Relaxed structures: InAs0.9375Sb0.0625/AlAs0.5Sb0.5 on GaSb(001)

Each layer is strained to the substrate's lattice, and an alloy is one quasirandom cell.

A superlattice of the two layers (Al24As37In24Sb11), relaxed in r2SCAN:
96
Lattice="8.6394 0 0 0 8.6394 0 0 0 35.4775" pbc="T T T"
In 8.614 0.011 0.712
In 4.317 4.24 0.73
In 0.001 4.311 0.675
In 4.344 0.07 0.771
As 2.146 0.01 2.244
As 2.147 4.307 2.239
As 6.491 4.308 2.238
As 6.493 0.012 2.29
In 2.151 2.159 3.785
In 6.487 2.174 3.8
In 2.161 6.478 3.771
In 6.478 6.467 3.785
As 0.003 2.163 5.31
As 4.316 2.163 5.319
As 0.003 6.475 5.316
As 4.316 6.476 5.32
In 0 0.015 6.833
In 0.002 4.304 6.839
In 4.32 0 6.858
In 4.318 4.319 6.863
As 2.144 0.02 8.38
As 6.495 0.02 8.381
As 2.145 4.299 8.381
As 6.495 4.299 8.383
In 2.072 6.478 9.869
In 6.568 6.48 9.875
In 2.157 2.162 9.955
In 6.483 2.16 9.96
As 0.004 2.163 11.501
As 4.316 2.163 11.502
As 0.004 6.476 11.501
Sb 4.316 6.475 11.499
In 0.015 0.004 13.038
In 4.306 0.086 13.121
In 4.32 4.233 13.136
In 0.001 4.315 13.053
As 2.141 0.014 14.636
As 6.5 0.014 14.58
As 2.141 4.305 14.634
As 6.5 4.306 14.629
In 6.491 2.134 16.14
In 6.483 6.505 16.122
In 2.149 2.162 16.182
In 2.158 6.477 16.163
As 4.34 2.146 17.704
As 8.619 2.144 17.702
As 4.341 6.495 17.697
As 8.62 6.494 17.701
Al 8.627 0.014 19.013
Al 4.421 4.323 18.972
Al 8.547 4.304 18.954
Al 4.331 8.638 19.029
As 2.145 0.015 20.344
As 6.491 0.009 20.348
Sb 2.152 4.315 20.4
As 6.496 4.308 20.366
Al 6.49 2.143 21.71
Al 6.561 6.49 21.66
Al 2.154 2.036 21.814
Al 2.06 6.614 21.769
As 4.357 2.11 23.095
As 8.606 2.123 23.094
As 8.595 6.522 23.111
Sb 4.346 6.509 23.166
Al 8.627 4.312 24.383
Al 8.531 0.015 24.491
Al 4.325 4.173 24.5
Al 4.443 0.128 24.611
Sb 2.13 0.041 25.994
As 6.527 0.052 25.986
Sb 2.118 4.273 25.993
Sb 6.516 4.288 26.001
Al 6.489 6.615 27.373
Al 6.597 2.044 27.493
Al 2.158 6.481 27.491
Al 2.024 2.151 27.612
Sb 4.351 2.126 28.982
As 8.588 2.115 29
Sb 4.366 6.52 28.989
Sb 8.6 6.509 28.991
Al 8.512 4.197 30.378
Al 8.625 0.109 30.492
Al 4.465 4.315 30.486
Al 4.327 0.012 30.599
Sb 2.131 4.293 31.826
As 2.119 0.045 31.87
As 6.516 0.034 31.885
As 6.528 4.282 31.891
Al 6.604 6.488 33.164
Al 2.023 6.585 33.218
Al 2.156 2.074 33.331
Al 6.49 2.146 33.275
As 4.336 2.135 34.602
As 8.628 2.142 34.611
Sb 4.328 6.494 34.564
As 8.619 6.5 34.616
